Relaxed structures from a DFT study of Hf on Si's site in GeSi3 (P-4m2)

They can include metastable forms and reference structures, such as a clean host or a free molecule. Learned potentials proposed many of the starting structures, and made any amorphous part.

A periodic cell (Ge12HfSi35, charge -1, atomic moments summing to 0.4 μB), relaxed in r2SCAN:
48
Lattice="-3.8855 -7.7711 -5.4926 3.8855 -7.7711 5.4926 -7.7711 3.8855 5.4926" pbc="T T T"
Si -5.945 -5.828 -2.662
Si -1.987 -11.631 -1.475
Si -5.859 -7.776 -1.37
Si -1.902 -7.798 -1.353
Si -5.861 -3.874 -1.373
Si -1.897 -3.847 -1.352
Ge -3.879 -11.651 0.002
Ge -3.88 -7.765 0.006
Ge -7.788 -3.862 0.04
Ge -3.873 -3.862 -0.002
Ge 0.025 -7.793 0.057
Ge 0.03 -3.857 0.061
Hf 0.069 -13.617 1.361
Si -0.025 -9.764 1.406
Si -3.894 -9.71 1.4
Si -7.77 -5.827 1.407
Si -3.863 -5.806 1.383
Si -0.005 -5.829 1.414
Si -7.734 -1.924 1.432
Si -3.864 -1.943 1.419
Si 0.005 -1.897 1.419
Si -5.834 -9.716 2.729
Si -9.713 -5.792 2.731
Si -5.794 -5.8 2.707
Si -1.96 -9.728 2.753
Si -1.94 -5.825 2.756
Si 1.918 -5.847 2.753
Si -5.794 -1.93 2.757
Si -1.929 -1.925 2.758
Si -9.523 -1.932 2.907
Si -5.797 -11.68 4.029
Si 1.887 -7.833 4.014
Si -5.8 -7.743 4.02
Si -1.945 -7.781 4.08
Si -5.834 -3.884 4.082
Si -1.936 -3.875 4.081
Si -5.83 0.013 4.088
Ge -7.789 -7.654 5.336
Ge -3.892 -7.779 5.491
Ge 0.005 -7.792 5.491
Ge -3.885 -3.884 5.489
Ge -3.905 -0.02 5.533
Si -3.905 -5.835 6.877
Si -0.014 -5.843 6.87
Si -3.916 -1.962 6.915
Si -5.847 -5.884 8.192
Si -1.942 -5.845 8.196
Ge -3.914 -4.028 10.817

A periodic cell (Ge12HfSi35, charge +1, atomic moments summing to 0.5 μB), relaxed in r2SCAN:
48
Lattice="-3.8855 -7.7711 -5.4926 3.8855 -7.7711 5.4926 -7.7711 3.8855 5.4926" pbc="T T T"
Si -5.904 -5.94 -2.788
Si -1.95 -11.676 -1.454
Si -5.86 -7.817 -1.395
Si -1.935 -7.795 -1.412
Si -1.838 -3.9 -1.35
Si -5.939 -3.925 -1.338
Ge -0.012 -15.401 0.039
Ge -3.888 -7.796 -0.029
Ge -3.878 -3.897 0.016
Ge -7.864 -3.891 0.052
Si -3.884 -9.749 1.355
Si 0.011 -9.671 1.358
Si -7.77 -5.863 1.393
Si -3.871 -5.861 1.37
Si 0.003 -5.841 1.41
Si -7.738 -1.929 1.412
Si -3.862 -1.944 1.39
Si 0.009 -1.849 1.401
Hf -0.034 -12.089 2.435
Si -5.813 -9.74 2.711
Si -1.963 -9.744 2.742
Si -1.945 -5.862 2.736
Si -9.705 -5.835 2.733
Si -5.814 -5.833 2.705
Si -9.664 -2.014 2.716
Si -5.8 -1.956 2.737
Si -1.926 -1.971 2.738
Si -5.806 -7.782 4.016
Si -5.873 -11.655 4.079
Si -1.944 -7.803 4.084
Si 1.95 -7.775 4.112
Si -5.798 -3.907 4.057
Si -1.938 -3.918 4.067
Si -5.809 -0.004 4.067
Ge -7.754 -7.956 5.357
Ge -7.757 -3.851 5.436
Ge -3.901 -7.79 5.472
Ge -0.006 -7.791 5.478
Ge -3.876 -3.902 5.477
Ge 0.011 -3.918 5.46
Ge -7.69 0.034 5.549
Ge -3.892 -0.04 5.507
Si -3.894 -5.847 6.866
Si -0.054 -5.844 6.873
Si -3.891 -1.978 6.889
Si -5.806 -5.843 8.248
Si -1.974 -5.833 8.228
Si -5.829 -1.979 8.23

A periodic cell (Ge12HfSi35, charge +2), relaxed in r2SCAN:
48
Lattice="-3.8855 -7.7711 -5.4926 3.8855 -7.7711 5.4926 -7.7711 3.8855 5.4926" pbc="T T T"
Si -5.953 -6.021 -2.789
Si -1.974 -11.675 -1.46
Si -5.875 -7.861 -1.362
Si -1.924 -7.826 -1.382
Si -5.907 -3.937 -1.365
Si -1.858 -3.899 -1.373
Ge -3.888 -7.805 -0.024
Ge -7.834 -3.919 0.029
Ge -3.873 -3.906 -0.011
Ge -0.016 -15.392 0.073
Si -3.881 -9.761 1.35
Si 0.028 -9.697 1.392
Si -7.768 -5.872 1.395
Si -3.87 -5.865 1.359
Si -0.002 -5.848 1.412
Si -3.863 -1.958 1.391
Si -7.708 -1.948 1.394
Si -0.004 -1.858 1.439
Hf -0.046 -12.263 2.347
Si -1.956 -9.772 2.724
Si -5.808 -9.733 2.701
Si -1.948 -5.88 2.728
Si -9.7 -5.838 2.733
Si -5.806 -5.823 2.69
Si -9.608 -2.067 2.725
Si -5.794 -1.962 2.741
Si -1.942 -1.999 2.752
Si -5.777 -7.771 3.999
Si -5.868 -11.621 4.1
Si -1.948 -7.821 4.075
Si 1.93 -7.744 4.14
Si -5.796 -3.913 4.059
Si -1.945 -3.948 4.072
Si -5.813 -0.006 4.078
Ge -7.743 -7.891 5.29
Ge -7.742 -3.876 5.445
Ge -3.892 -7.802 5.471
Ge -0.032 -7.803 5.486
Ge -3.877 -3.912 5.478
Ge -0.001 -3.928 5.461
Ge -3.911 -0.056 5.528
Ge -7.708 0.026 5.528
Si -3.897 -5.85 6.869
Si -0.092 -5.845 6.882
Si -3.895 -1.995 6.898
Si -5.835 -1.974 8.227
Si -5.789 -5.848 8.258
Si -2.006 -5.83 8.254

A periodic cell (Ge12HfSi35), relaxed in r2SCAN:
48
Lattice="-3.8855 -7.7711 -5.4926 3.8855 -7.7711 5.4926 -7.7711 3.8855 5.4926" pbc="T T T"
Hf -3.923 -7.55 -2.96
Si -5.853 -5.772 -2.779
Si -1.962 -9.678 -2.703
Si -1.924 -11.624 -1.408
Si -1.802 -7.674 -1.354
Si -5.878 -3.868 -1.4
Si -1.971 -3.856 -1.416
Si -5.976 -7.732 -1.307
Ge -3.867 -11.646 -0.003
Ge -3.866 -7.704 0.008
Ge -0.043 -3.943 -0.035
Ge -7.826 -3.806 -0.019
Ge -3.911 -3.833 -0.018
Si -3.849 -9.678 1.338
Si 0.025 -9.931 1.41
Si -0.026 -5.858 1.406
Si -3.897 -5.763 1.388
Si -7.816 -5.73 1.403
Si -0.054 -1.998 1.371
Si -7.791 -1.877 1.386
Si -3.903 -1.891 1.389
Si -1.935 -9.715 2.728
Si -5.783 -9.602 2.659
Si -1.96 -5.801 2.748
Si 1.903 -5.762 2.715
Si -5.846 -5.736 2.721
Si -9.755 -1.862 2.669
Si -5.852 -1.86 2.731
Si 1.957 -9.654 2.797
Si -1.999 -1.948 2.81
Si -5.82 -7.684 4.019
Si -5.888 -11.465 4.073
Si -1.931 -7.754 4.07
Si 1.979 -7.633 4.121
Si -1.951 -3.878 4.129
Si -5.823 -3.813 4.072
Si -5.87 0.093 4.06
Ge -7.726 -8.087 5.404
Ge -7.76 -10.809 5.471
Ge -3.889 -7.724 5.458
Ge 0 -7.704 5.499
Ge -3.901 -3.856 5.508
Ge -7.69 -4.002 5.574
Ge -4.013 0.055 5.569
Si -3.918 -5.797 6.892
Si -0.061 -5.786 6.944
Si -3.905 -1.914 6.899
Si -2.017 -5.694 8.272

A periodic cell (Ge12HfSi35), relaxed in r2SCAN:
48
Lattice="-3.8855 -7.7711 -5.4926 3.8855 -7.7711 5.4926 -7.7711 3.8855 5.4926" pbc="T T T"
Si -5.966 -5.843 -2.617
Si -1.948 -11.649 -1.448
Si -5.827 -7.806 -1.353
Si -1.875 -7.805 -1.358
Si -5.827 -3.875 -1.356
Si -1.871 -3.859 -1.358
Ge -3.852 -11.66 0.008
Ge -7.762 -7.808 0.047
Ge -3.847 -7.777 0.01
Ge -7.755 -3.879 0.049
Ge -3.84 -3.879 0.001
Hf 0.029 -13.624 1.377
Si 0.007 -9.757 1.423
Si -3.861 -9.721 1.406
Si -7.734 -5.844 1.414
Si -3.829 -5.821 1.386
Si 0.035 -5.844 1.415
Si -3.838 -1.96 1.422
Si -7.696 -1.94 1.436
Si 0.038 -1.931 1.428
Si -5.805 -9.727 2.742
Si -9.681 -5.814 2.745
Si -5.762 -5.818 2.72
Si -1.934 -9.735 2.765
Si -1.905 -5.841 2.758
Si -5.766 -1.951 2.772
Si -1.906 -1.943 2.764
Si -9.518 -1.943 2.885
Si -5.753 -11.696 4.04
Si -5.75 -7.76 4.033
Si 1.932 -7.833 4.039
Si -1.906 -7.79 4.092
Si -5.798 -3.903 4.096
Si -1.906 -3.893 4.09
Si -5.796 -0.005 4.1
Ge -7.734 -7.649 5.35
Ge -3.85 -7.792 5.5
Ge 0.039 -7.808 5.5
Ge -7.72 -3.91 5.543
Ge -3.853 -3.899 5.495
Ge -7.716 0.001 5.546
Si 0.001 -5.856 6.872
Si -3.873 -5.846 6.882
Si -3.877 -1.979 6.92
Si -5.815 -5.88 8.207
Si -1.92 -5.862 8.207
Si -5.813 -1.972 8.255
Ge -3.856 -4.048 10.832

A periodic cell (Ge12HfSi35, charge -1, atomic moments summing to 0.3 μB), relaxed in r2SCAN:
48
Lattice="-3.8855 -7.7711 -5.4926 3.8855 -7.7711 5.4926 -7.7711 3.8855 5.4926" pbc="T T T"
Si -6.071 -6.037 -2.698
Si -1.989 -11.656 -1.502
Si -5.825 -3.982 -1.487
Si -1.853 -3.922 -1.404
Si -5.884 -7.896 -1.341
Si -1.881 -7.865 -1.331
Ge -3.858 -3.923 -0.069
Ge -3.881 -7.814 -0.006
Ge -7.747 -3.921 -0.019
Ge 0.038 -3.844 0.058
Ge -0.035 -15.229 0.206
Si -3.85 -5.843 1.342
Si -3.88 -9.76 1.38
Si 0.02 -9.837 1.447
Si -7.761 -5.852 1.401
Si 0.011 -5.837 1.415
Si -7.674 -1.974 1.382
Si -3.854 -1.989 1.38
Si 0.008 -1.816 1.392
Hf -0.005 -12.93 1.855
Si -5.811 -9.756 2.731
Si -1.953 -9.781 2.739
Si -1.935 -5.873 2.735
Si -9.718 -5.819 2.72
Si -5.773 -5.812 2.681
Si -5.771 -1.963 2.742
Si -1.92 -2.005 2.738
Si 1.963 -9.738 2.797
Si 1.933 -5.884 2.762
Si -9.452 -2.055 2.864
Si -5.739 -7.756 3.973
Si -1.967 -7.826 4.062
Si -5.809 -3.911 4.07
Si -1.924 -3.943 4.068
Si -5.827 -0.016 4.084
Si -5.891 -11.628 4.164
Si 1.969 -7.763 4.175
Ge -7.737 -7.701 5.192
Ge -3.89 -7.79 5.508
Ge -0.04 -7.803 5.493
Ge -3.869 -3.915 5.488
Ge 0.017 -3.929 5.486
Ge -3.919 -0.052 5.548
Ge -7.716 -3.957 5.554
Si -0.137 -5.864 6.892
Si -3.919 -5.848 6.899
Si -3.902 -1.996 6.918
Si -2.024 -5.806 8.29

A periodic cell (Ge12HfSi35, charge -1, atomic moments summing to 0.5 μB), relaxed in r2SCAN:
48
Lattice="-3.8855 -7.7711 -5.4926 3.8855 -7.7711 5.4926 -7.7711 3.8855 5.4926" pbc="T T T"
Hf -3.191 -5.802 -3.471
Si -5.784 -5.868 -2.782
Si -1.978 -9.773 -2.739
Si -2.055 -7.839 -1.467
Si -2.038 -3.824 -1.483
Si -1.897 -11.686 -1.37
Si -5.916 -7.766 -1.403
Si -5.873 -3.931 -1.434
Ge -7.837 -3.924 -0.095
Ge -3.96 -7.784 -0.005
Ge -0.089 -7.819 -0.014
Ge -3.94 -3.876 -0.012
Ge -0.09 -3.823 -0.019
Ge 0.05 -15.383 0.085
Si -7.83 -1.932 1.209
Si -0.02 -5.823 1.345
Si -0.015 -9.774 1.392
Si -3.912 -9.726 1.396
Si -7.835 -5.826 1.366
Si -3.898 -5.824 1.366
Si -3.926 -1.943 1.405
Si -0.029 -1.865 1.397
Si -5.876 -9.714 2.716
Si -1.959 -9.744 2.738
Si -5.862 -5.809 2.674
Si -1.944 -5.827 2.713
Si 1.904 -5.829 2.737
Si -5.96 -1.931 2.693
Si -1.972 -1.925 2.737
Si -8.659 -1.945 3.419
Si -5.904 -11.683 4.02
Si -1.926 -7.775 4.044
Si -5.885 -7.737 4.018
Si -5.916 -3.884 4.035
Si -5.92 0.021 4.042
Si 1.994 -7.74 4.118
Si -1.962 -3.881 4.058
Ge -3.916 -7.727 5.38
Ge -3.94 -3.882 5.439
Ge 0.014 -7.786 5.472
Ge -0.005 -3.896 5.476
Ge -3.977 -0.015 5.472
Ge -7.712 -7.908 5.562
Si -3.915 -5.829 6.842
Si 0.021 -5.846 6.865
Si -3.944 -1.956 6.865
Si -5.837 -5.769 8.224
Si -1.949 -5.834 8.168

A periodic cell (Ge24HfSi71, charge -1, atomic moments summing to 0.2 μB), relaxed in r2SCAN:
96
Lattice="7.7711 0 -10.9852 3.8855 11.6566 -5.4926 7.7711 3.8855 10.9852" pbc="T T T"
Si 9.725 9.71 -13.746
Si 9.712 7.779 -12.403
Si 9.687 11.635 -12.37
Si 13.622 11.624 -12.367
Ge 11.651 7.767 -10.995
Ge 11.653 11.659 -10.995
Si 11.643 5.834 -9.582
Si 7.766 5.875 -9.588
Si 7.769 9.715 -9.583
Si 11.654 9.717 -9.586
Si 15.526 13.584 -9.601
Hf 7.797 1.923 -9.534
Si 9.706 5.829 -8.252
Si 9.713 9.708 -8.248
Si 13.596 9.703 -8.247
Si 13.595 13.589 -8.248
Si 9.948 1.938 -8.107
Si 5.798 3.91 -6.874
Si 9.742 3.918 -6.872
Si 5.824 7.763 -6.901
Si 9.715 7.771 -6.905
Si 13.596 7.771 -6.902
Si 5.85 11.632 -6.941
Si 9.711 11.658 -6.906
Si 13.6 11.651 -6.907
Ge 3.872 3.892 -5.468
Ge 7.77 3.877 -5.503
Ge 11.673 3.905 -5.471
Ge 7.772 7.765 -5.503
Ge 11.655 7.769 -5.5
Ge 7.771 11.651 -5.502
Ge 11.655 11.659 -5.509
Ge 15.543 11.653 -5.502
Si 3.886 1.943 -4.086
Si 7.765 1.945 -4.087
Si 3.884 5.828 -4.078
Si 7.772 5.828 -4.091
Si 11.668 5.847 -4.069
Si 3.889 9.677 -4.101
Si 7.769 9.715 -4.093
Si 11.647 9.727 -4.104
Si 15.544 9.716 -4.091
Si 11.692 13.6 -4.091
Si 15.558 13.602 -4.092
Si 5.832 5.825 -2.75
Si 5.827 9.704 -2.761
Si 9.712 9.707 -2.759
Si 13.587 9.724 -2.777
Si 9.771 13.594 -2.755
Si 13.624 13.596 -2.757
Si 5.824 1.937 -2.75
Si 9.714 5.824 -2.75
Si 13.606 5.828 -2.741
Si 13.569 3.853 -1.453
Si 1.953 3.9 -1.436
Si 5.827 3.887 -1.412
Si 9.709 3.884 -1.415
Si 5.823 7.774 -1.411
Si 9.708 7.773 -1.411
Si 13.58 7.798 -1.436
Si 9.714 11.652 -1.418
Si 13.602 11.661 -1.416
Ge 15.532 7.895 -0.088
Ge 3.883 3.889 -0.01
Ge 7.769 3.879 -0.01
Ge 11.652 3.879 -0.012
Ge 7.766 7.76 -0.006
Ge 11.651 7.774 -0.01
Ge 7.785 11.614 0.011
Ge 11.656 11.649 -0.014
Ge 15.547 11.685 -0.017
Ge 15.525 15.528 0.016
Si 3.968 1.949 1.395
Si 7.738 5.823 1.404
Si 11.584 5.832 1.394
Si 7.78 9.692 1.423
Si 11.654 9.716 1.403
Si 11.655 13.596 1.4
Si 5.808 5.825 2.74
Si 9.665 5.821 2.739
Si 9.721 9.693 2.748
Si 13.595 9.709 2.735
Si 9.692 13.568 2.71
Si 13.609 13.572 2.727
Si 13.403 5.827 2.852
Si 5.829 3.888 4.08
Si 9.712 3.884 4.078
Si 9.716 7.765 4.09
Si 9.712 11.647 4.078
Ge 11.647 15.41 5.365
Ge 7.772 3.881 5.485
Ge 7.769 7.766 5.486
Ge 11.654 11.624 5.482
Si 7.768 5.83 6.897
Si 9.713 5.821 8.228
Si 9.722 9.723 8.225

A periodic cell (Ge24HfSi71), relaxed in r2SCAN:
96
Lattice="7.7711 0 -10.9852 3.8855 11.6566 -5.4926 7.7711 3.8855 10.9852" pbc="T T T"
Si 9.718 9.716 -13.737
Si 9.713 7.775 -12.393
Si 9.681 11.633 -12.356
Si 13.627 11.628 -12.359
Ge 11.657 7.776 -10.993
Ge 11.654 11.657 -10.99
Si 11.642 5.833 -9.59
Si 7.769 5.859 -9.591
Si 7.77 9.705 -9.575
Si 11.66 9.714 -9.585
Si 15.524 13.587 -9.603
Hf 7.773 1.947 -9.541
Si 9.709 5.827 -8.243
Si 9.718 9.714 -8.241
Si 13.602 9.712 -8.238
Si 9.929 1.941 -8.116
Si 5.797 3.907 -6.866
Si 9.743 3.908 -6.86
Si 5.826 7.767 -6.904
Si 9.71 7.769 -6.902
Si 13.592 7.769 -6.898
Si 5.848 11.636 -6.933
Si 9.709 11.661 -6.906
Si 13.599 11.658 -6.903
Ge 3.869 3.901 -5.461
Ge 7.768 3.882 -5.495
Ge 11.675 3.911 -5.463
Ge 7.767 7.764 -5.499
Ge 11.651 7.772 -5.497
Ge 7.772 11.651 -5.498
Ge 11.652 11.667 -5.511
Ge 15.54 11.653 -5.498
Si 3.882 1.943 -4.091
Si 7.764 1.94 -4.094
Si 3.886 5.841 -4.085
Si 7.776 5.825 -4.091
Si 11.672 5.847 -4.07
Si 3.887 9.685 -4.101
Si 7.771 9.707 -4.099
Si 11.637 9.727 -4.117
Si 15.534 9.71 -4.096
Si 11.696 13.6 -4.098
Si 15.553 13.595 -4.095
Si 5.822 1.947 -2.751
Si 9.707 1.942 -2.754
Si 5.83 9.715 -2.758
Si 9.71 9.717 -2.754
Si 13.572 9.733 -2.78
Si 9.77 13.599 -2.754
Si 5.833 5.83 -2.749
Si 9.718 5.831 -2.744
Si 13.614 5.841 -2.742
Si 13.622 13.6 -2.746
Si 1.966 3.913 -1.441
Si 5.826 3.888 -1.407
Si 9.713 3.884 -1.409
Si 13.57 3.866 -1.445
Si 5.828 7.775 -1.412
Si 9.707 7.776 -1.407
Si 13.575 7.805 -1.437
Si 9.716 11.655 -1.408
Si 13.596 11.655 -1.408
Ge 15.541 7.898 -0.113
Ge 3.885 3.889 -0.002
Ge 7.769 3.885 -0.006
Ge 11.652 3.88 -0.004
Ge 7.765 7.773 -0.003
Ge 11.65 7.775 -0.005
Ge 7.788 11.621 0.02
Ge 11.655 11.655 -0.001
Ge 15.542 11.678 -0.008
Ge 15.52 15.526 0.028
Si 3.963 1.941 1.393
Si 7.728 5.827 1.393
Si 11.576 5.827 1.392
Si 7.786 9.693 1.425
Si 11.652 9.712 1.402
Si 11.649 13.598 1.398
Si 5.802 5.827 2.745
Si 9.654 5.826 2.737
Si 13.595 9.711 2.738
Si 9.688 13.585 2.717
Si 13.604 13.581 2.728
Si 9.722 9.704 2.762
Si 13.385 5.826 2.863
Si 5.826 3.884 4.087
Si 9.713 3.887 4.086
Si 9.717 7.76 4.094
Si 9.712 11.658 4.085
Ge 11.649 15.421 5.378
Ge 7.77 3.884 5.488
Ge 7.768 7.77 5.485
Ge 11.659 11.639 5.482
Si 7.775 5.828 6.888
Si 9.712 5.832 8.235
Si 9.72 9.736 8.217

A periodic cell (Ge24HfSi71, charge +1, atomic moments summing to 0.5 μB), relaxed in r2SCAN:
96
Lattice="7.7711 0 -10.9852 3.8855 11.6566 -5.4926 7.7711 3.8855 10.9852" pbc="T T T"
Si 9.717 9.728 -13.734
Si 9.728 7.783 -12.396
Si 9.683 11.644 -12.358
Si 13.626 11.648 -12.35
Ge 11.656 7.777 -10.978
Ge 11.652 11.652 -10.993
Ge 7.762 0.141 -10.913
Si 11.646 5.821 -9.592
Si 7.761 5.895 -9.634
Si 11.654 9.719 -9.578
Si 7.752 9.722 -9.547
Si 15.548 13.585 -9.544
Hf 7.759 3.446 -8.54
Si 9.779 1.857 -8.265
Si 9.715 5.836 -8.232
Si 5.811 9.728 -8.212
Si 9.711 9.711 -8.235
Si 13.594 9.719 -8.231
Si 5.829 7.787 -6.87
Si 9.702 7.775 -6.88
Si 13.588 7.776 -6.893
Si 5.799 11.679 -6.854
Si 9.711 11.658 -6.895
Si 13.591 11.662 -6.894
Si 5.717 3.88 -6.825
Si 9.813 3.876 -6.834
Ge 7.768 3.878 -5.467
Ge 3.882 7.818 -5.477
Ge 7.768 7.788 -5.477
Ge 11.651 7.777 -5.488
Ge 7.77 11.661 -5.492
Ge 11.65 11.666 -5.494
Ge 15.534 11.668 -5.492
Ge 11.736 3.884 -5.424
Si 3.877 1.925 -4.071
Si 7.764 1.92 -4.081
Si 7.767 5.845 -4.087
Si 3.887 5.88 -4.069
Si 11.651 5.85 -4.073
Si 7.762 9.73 -4.075
Si 11.635 9.727 -4.096
Si 15.532 9.726 -4.092
Si 3.893 9.792 -4.083
Si 11.671 13.603 -4.089
Si 15.545 13.606 -4.085
Si 13.579 9.734 -2.768
Si 17.477 9.736 -2.756
Si 1.936 1.94 -2.739
Si 5.82 1.948 -2.739
Si 9.706 1.95 -2.737
Si 5.828 5.83 -2.733
Si 9.708 5.828 -2.738
Si 13.596 5.836 -2.746
Si 5.824 9.722 -2.73
Si 9.705 9.722 -2.739
Si 9.743 13.598 -2.741
Si 13.606 13.613 -2.746
Si 1.954 3.905 -1.438
Si 5.825 3.887 -1.394
Si 9.706 3.889 -1.396
Si 13.612 3.924 -1.365
Si 5.833 7.776 -1.393
Si 9.704 7.778 -1.402
Si 13.569 7.797 -1.442
Si 9.712 11.661 -1.391
Si 13.568 11.664 -1.414
Ge 15.53 7.624 -0.119
Ge 3.875 3.879 -0.004
Ge 7.766 3.892 0.008
Ge 11.648 3.892 0.006
Ge 7.771 7.78 0.013
Ge 11.651 7.765 -0.003
Ge 7.788 11.649 0.034
Ge 11.649 11.669 0.017
Ge 15.531 11.723 -0.048
Ge 15.519 15.532 0.016
Si 3.934 1.944 1.406
Si 7.737 5.834 1.405
Si 11.591 5.832 1.409
Si 7.776 9.711 1.428
Si 11.645 9.709 1.398
Si 11.651 13.613 1.419
Si 13.517 5.744 2.721
Si 5.805 5.837 2.75
Si 9.667 5.834 2.751
Si 9.719 9.727 2.765
Si 13.577 9.727 2.76
Si 9.724 13.627 2.78
Si 5.843 3.889 4.078
Si 9.701 3.893 4.093
Si 9.683 7.778 4.087
Si 9.713 11.675 4.104
Ge 7.767 3.892 5.502
Ge 7.753 7.778 5.504
Ge 11.562 7.788 5.566
Si 7.768 5.834 6.9

A periodic cell (Ge12HfSi35), relaxed in r2SCAN:
48
Lattice="-3.8855 -7.7711 -5.4926 3.8855 -7.7711 5.4926 -7.7711 3.8855 5.4926" pbc="T T T"
Si -5.666 -5.816 -2.879
Si -2.009 -11.603 -1.519
Si -5.775 -7.74 -1.47
Si -5.791 -3.894 -1.466
Si -1.875 -7.826 -1.337
Si -1.862 -3.818 -1.345
Ge -7.721 -7.751 -0.046
Ge -3.869 -7.766 -0.009
Ge -7.746 -3.877 -0.028
Ge -3.861 -3.86 -0.025
Hf 0.486 -13.6 1.028
Si -3.887 -9.709 1.386
Si 0.008 -9.681 1.4
Si -7.738 -5.82 1.365
Si -3.857 -5.808 1.363
Si 0.014 -5.821 1.385
Si 0.02 -1.958 1.4
Si -7.739 -1.943 1.413
Si -3.854 -1.928 1.374
Si -5.84 -9.707 2.731
Si -1.942 -9.703 2.732
Si -9.69 -5.774 2.687
Si -5.793 -5.804 2.711
Si -1.933 -5.819 2.732
Si -5.78 -1.927 2.729
Si -1.923 -1.936 2.729
Si -9.524 -1.942 2.982
Si 1.866 -7.799 3.956
Si -5.83 -11.67 4.057
Si -1.967 -7.768 4.07
Si -5.838 -7.742 4.05
Si -5.812 -3.873 4.064
Si -1.937 -3.876 4.068
Si -5.791 0.015 4.064
Ge -7.879 -7.538 5.33
Ge -3.907 -7.772 5.492
Ge -0.009 -7.768 5.452
Ge -7.714 -3.874 5.52
Ge -3.875 -3.882 5.464
Ge 0.001 -3.874 5.467
Ge -7.699 0.008 5.519
Si 0.076 -5.827 6.847
Si -3.872 -1.93 6.843
Si -3.855 -5.821 6.864
Si -5.811 -5.867 8.177
Si -1.884 -5.829 8.194
Si -5.816 -1.922 8.188
Ge -4.007 -4.113 10.811

A periodic cell (Ge12HfSi35, charge +2), relaxed in HSE06:
48
Lattice="-3.8855 -7.7711 -5.4926 3.8855 -7.7711 5.4926 -7.7711 3.8855 5.4926" pbc="T T T"
Si -5.938 -6.016 -2.805
Si -1.976 -11.657 -1.454
Si -5.875 -7.852 -1.368
Si -1.931 -7.808 -1.378
Si -5.92 -3.938 -1.362
Si -1.846 -3.901 -1.374
Ge -3.895 -7.793 -0.024
Ge -7.841 -3.911 0.043
Ge -3.873 -3.894 -0.016
Ge -0.015 -15.404 0.054
Si -3.878 -9.746 1.351
Si 0.03 -9.686 1.38
Si -7.761 -5.868 1.398
Si -3.868 -5.852 1.355
Si -0.003 -5.832 1.415
Si -7.705 -1.933 1.393
Si -3.865 -1.945 1.384
Si -0.001 -1.836 1.454
Hf -0.045 -12.225 2.37
Si -1.953 -9.769 2.725
Si -5.809 -9.713 2.698
Si -1.951 -5.869 2.729
Si -9.691 -5.819 2.738
Si -5.8 -5.803 2.692
Si -9.619 -2.063 2.708
Si -5.793 -1.95 2.74
Si -1.948 -1.992 2.75
Si -5.767 -7.752 3.996
Si -5.861 -11.596 4.1
Si -1.945 -7.815 4.071
Si 1.92 -7.727 4.14
Si -5.79 -3.896 4.064
Si -1.941 -3.939 4.075
Si -5.811 0.007 4.074
Ge -7.737 -7.888 5.288
Ge -7.743 -3.854 5.441
Ge -3.887 -7.788 5.473
Ge -0.036 -7.783 5.493
Ge -3.872 -3.901 5.483
Ge -0.001 -3.916 5.469
Ge -7.7 0.048 5.535
Ge -3.907 -0.044 5.522
Si -3.898 -5.84 6.872
Si -0.096 -5.827 6.892
Si -3.894 -1.981 6.894
Si -5.83 -1.954 8.228
Si -5.791 -5.841 8.265
Si -2.012 -5.81 8.264

A periodic cell (Ge12HfSi35, charge +1, net moment 1 μB), relaxed in HSE06:
48
Lattice="-3.8855 -7.7711 -5.4926 3.8855 -7.7711 5.4926 -7.7711 3.8855 5.4926" pbc="T T T"
Si -5.908 -5.949 -2.785
Si -1.964 -11.678 -1.454
Si -5.855 -7.827 -1.39
Si -1.935 -7.804 -1.407
Si -1.832 -3.905 -1.353
Si -5.951 -3.927 -1.336
Ge -0.015 -15.395 0.04
Ge -3.886 -7.795 -0.024
Ge -3.878 -3.895 0.006
Ge -7.878 -3.897 0.057
Si 0.014 -9.673 1.347
Si -3.881 -9.749 1.357
Si -7.766 -5.865 1.396
Si -3.873 -5.856 1.369
Si 0.003 -5.839 1.412
Si -7.736 -1.932 1.41
Si -3.868 -1.942 1.385
Si 0.008 -1.841 1.402
Hf -0.036 -12.092 2.436
Si -5.814 -9.733 2.707
Si -1.958 -9.746 2.741
Si -1.947 -5.862 2.733
Si -9.704 -5.838 2.729
Si -5.811 -5.831 2.708
Si -9.662 -2.026 2.714
Si -5.801 -1.961 2.737
Si -1.932 -1.975 2.732
Si -5.795 -7.779 4.018
Si -5.879 -11.644 4.079
Si -1.935 -7.802 4.085
Si 1.95 -7.772 4.113
Si -5.792 -3.908 4.062
Si -1.939 -3.92 4.068
Si -5.807 -0.009 4.066
Ge -7.757 -7.95 5.343
Ge -7.754 -3.845 5.433
Ge -3.892 -7.793 5.473
Ge -0.001 -7.782 5.485
Ge -3.873 -3.903 5.483
Ge 0.003 -3.919 5.465
Ge -3.891 -0.035 5.503
Ge -7.686 0.037 5.551
Si -3.893 -5.851 6.866
Si -0.062 -5.837 6.883
Si -3.888 -1.972 6.882
Si -5.806 -5.844 8.248
Si -1.98 -5.83 8.238
Si -5.823 -1.979 8.224

A periodic cell (Ge12HfSi35), relaxed in HSE06:
48
Lattice="-3.8855 -7.7711 -5.4926 3.8855 -7.7711 5.4926 -7.7711 3.8855 5.4926" pbc="T T T"
Si -5.992 -5.842 -2.601
Si -1.945 -11.644 -1.45
Si -5.831 -7.81 -1.346
Si -1.873 -7.808 -1.347
Si -5.829 -3.87 -1.349
Si -1.872 -3.864 -1.347
Ge -3.85 -11.668 0.007
Ge -7.764 -7.803 0.048
Ge -3.85 -7.777 0.011
Ge -7.758 -3.882 0.045
Ge -3.843 -3.882 0.006
Hf 0.027 -13.624 1.391
Si -3.859 -9.725 1.399
Si 0.013 -9.741 1.41
Si -7.735 -5.842 1.412
Si -3.83 -5.823 1.387
Si 0.037 -5.844 1.417
Si -3.83 -1.954 1.413
Si -7.687 -1.942 1.428
Si 0.04 -1.947 1.415
Si -5.799 -9.729 2.745
Si -9.684 -5.81 2.741
Si -5.764 -5.812 2.72
Si -1.928 -9.735 2.758
Si -1.905 -5.839 2.76
Si -5.757 -1.952 2.764
Si -1.9 -1.945 2.762
Si -9.494 -1.945 2.897
Si -5.76 -11.7 4.044
Si -5.757 -7.754 4.036
Si 1.932 -7.833 4.039
Si -1.91 -7.791 4.093
Si -5.793 -3.898 4.099
Si -1.905 -3.893 4.096
Si -5.793 -0.011 4.101
Ge -7.737 -7.636 5.34
Ge -3.854 -7.79 5.497
Ge 0.036 -7.801 5.493
Ge -7.716 -3.9 5.539
Ge -3.852 -3.898 5.499
Ge -7.714 -0.011 5.54
Si -0.013 -5.857 6.874
Si -3.878 -5.847 6.879
Si -3.87 -1.974 6.916
Si -5.818 -5.882 8.212
Si -1.931 -5.865 8.211
Si -5.807 -1.969 8.253
Ge -3.861 -4.063 10.826
